Relaxed structures: GaAs0.625Sb0.375/AlAs0.25Sb0.75 on GaAs0.625Sb0.375(110)

Each layer is strained to the substrate's lattice, and an alloy is one quasirandom cell.

Bulk AlAs0.25Sb0.75, strained in its (110) plane (16 Al, 4 As and 12 Sb atoms), relaxed in r2SCAN+rVV10:
32
Lattice="8.235 0 0 0 11.646 0 0 0 8.7622" pbc="T T T"
As 2.04 4.309 1.122
Sb 6.189 4.314 1.116
Al 0.116 5.791 1.097
Al 3.996 5.767 1.111
As 2.03 10.176 1.112
Sb 6.196 10.205 1.112
Al 3.999 11.59 1.1
Al 0.113 0.032 1.198
Al 1.969 2.934 3.183
As 0.072 1.397 3.265
Sb 4.08 1.407 3.269
Al 6.297 2.795 3.277
Sb 0.059 7.277 3.264
Sb 4.053 7.275 3.265
Al 6.173 8.747 3.272
Al 2.056 8.939 3.286
Al 0.128 0.056 5.367
Sb 2.045 4.284 5.462
Sb 6.194 4.305 5.451
Al 0.024 5.885 5.477
Al 4.096 5.859 5.465
As 2.031 10.181 5.457
Sb 6.194 10.209 5.459
Al 3.985 11.619 5.469
Sb 0.055 1.376 7.679
Sb 4.06 1.396 7.683
Al 6.184 2.888 7.668
Sb 0.057 7.278 7.691
Sb 4.057 7.283 7.69
Al 6.189 8.777 7.68
Al 2.038 8.96 7.666
Al 2.046 3.027 7.782

A superlattice of the two layers (32 Al, 28 As, 32 Ga and 36 Sb atoms), relaxed in r2SCAN:
128
Lattice="8.235 0 0 0 11.646 0 0 0 34.005" pbc="T T T"
As 6.192 4.343 1
Ga 4.114 5.691 0.959
As 2.04 10.21 0.983
Ga 0.093 0.026 1.104
As 2.046 4.348 1.076
Ga 0.009 5.752 1.133
Sb 6.182 10.203 1.061
Ga 4.011 0.004 1.193
Ga 1.968 8.729 2.948
Ga 6.178 2.847 2.965
As 0.027 1.513 3.066
As 4.086 1.51 3.135
Ga 2.05 2.93 3.109
As 0.047 7.205 3.128
Sb 4.091 7.215 3.053
Ga 6.286 8.614 3.106
Sb 6.202 4.307 5.149
Sb 2.023 10.228 5.125
Ga 4.113 0.14 5.196
Ga 0.003 0.203 5.163
As 2.015 4.291 5.185
Ga 3.995 5.695 5.152
Ga 0.106 5.848 5.202
Sb 6.213 10.227 5.158
Ga 2.045 2.912 7.25
Sb 4.091 7.219 7.25
Ga 6.286 8.64 7.227
As 0.03 1.491 7.269
As 4.087 1.486 7.277
Ga 6.188 2.825 7.316
As 0.048 7.218 7.272
Ga 1.97 8.758 7.315
Ga 4.014 0.035 9.291
Ga 0.09 0.083 9.301
As 2.036 4.303 9.295
As 6.21 4.3 9.274
Ga 4.121 5.611 9.294
Ga 0.013 5.756 9.288
As 2.02 10.228 9.29
Sb 6.201 10.209 9.3
Ga 6.187 2.842 11.242
Ga 1.971 8.738 11.249
As 0.024 1.499 11.331
As 4.091 1.494 11.301
Ga 2.046 2.917 11.345
As 0.044 7.208 11.31
Sb 4.095 7.208 11.345
Ga 6.286 8.633 11.368
Ga 4.11 0.126 13.365
Ga 0.008 0.181 13.422
As 2.021 4.305 13.411
Sb 6.199 4.314 13.414
Ga 0.107 5.854 13.39
Sb 2.027 10.22 13.421
Sb 6.21 10.212 13.442
Ga 3.997 5.718 13.468
As 4.067 1.476 15.43
As 0.046 1.474 15.526
Ga 6.182 2.765 15.526
Ga 2.044 2.921 15.464
As 0.071 7.235 15.455
Ga 6.292 8.626 15.521
Sb 4.075 7.235 15.581
Ga 1.967 8.782 15.626
Al 4 0.008 17.406
Al 0.111 5.815 17.46
Al 0.104 0.111 17.592
As 2.007 4.276 17.554
Sb 6.211 4.294 17.643
As 2.02 10.243 17.633
Sb 6.202 10.242 17.556
Al 3.989 5.684 17.686
Al 1.96 2.929 19.631
As 0.069 1.389 19.726
Sb 4.081 1.395 19.661
Sb 0.058 7.3 19.657
Al 6.172 8.786 19.728
Al 6.304 2.786 19.791
Sb 4.05 7.302 19.758
Al 2.052 8.977 19.78
Al 0.125 0.059 21.827
Sb 2.045 4.298 21.903
Sb 6.193 4.327 21.936
Al 0.026 5.907 21.891
Al 4.093 5.878 21.946
As 2.033 10.197 21.948
Sb 6.191 10.22 21.927
Al 3.984 11.637 21.9
Sb 0.054 1.394 24.131
Sb 4.059 1.416 24.126
Al 6.186 2.906 24.148
Sb 0.06 7.279 24.132
Al 6.192 8.781 24.139
Al 2.037 8.968 24.142
Al 2.042 3.047 24.231
Sb 4.056 7.296 24.164
As 2.035 4.323 26.338
Al 0.113 5.809 26.323
Al 3.995 5.773 26.329
As 2.029 10.199 26.335
Sb 6.196 10.22 26.323
Al 4 11.611 26.32
Al 0.11 0.048 26.41
Sb 6.19 4.325 26.361
Al 1.968 2.947 28.399
As 0.073 1.41 28.475
Sb 4.077 1.415 28.508
Al 6.298 2.801 28.519
Sb 0.064 7.29 28.505
Sb 4.047 7.293 28.465
Al 6.172 8.756 28.477
Al 2.056 8.964 28.503
Al 0.12 0.079 30.577
Al 4.096 5.854 30.64
Al 3.992 0.005 30.738
Sb 2.042 4.284 30.684
Sb 6.195 4.31 30.693
Al 0.023 5.894 30.731
As 2.034 10.208 30.672
Sb 6.194 10.229 30.651
Sb 4.072 7.271 32.849
Al 2.045 8.946 32.846
Sb 0.028 1.417 32.878
Al 6.179 8.794 32.857
Sb 4.088 1.428 32.985
Al 2.043 3.027 33.015
Al 6.189 2.978 32.974
Sb 0.038 7.273 32.971
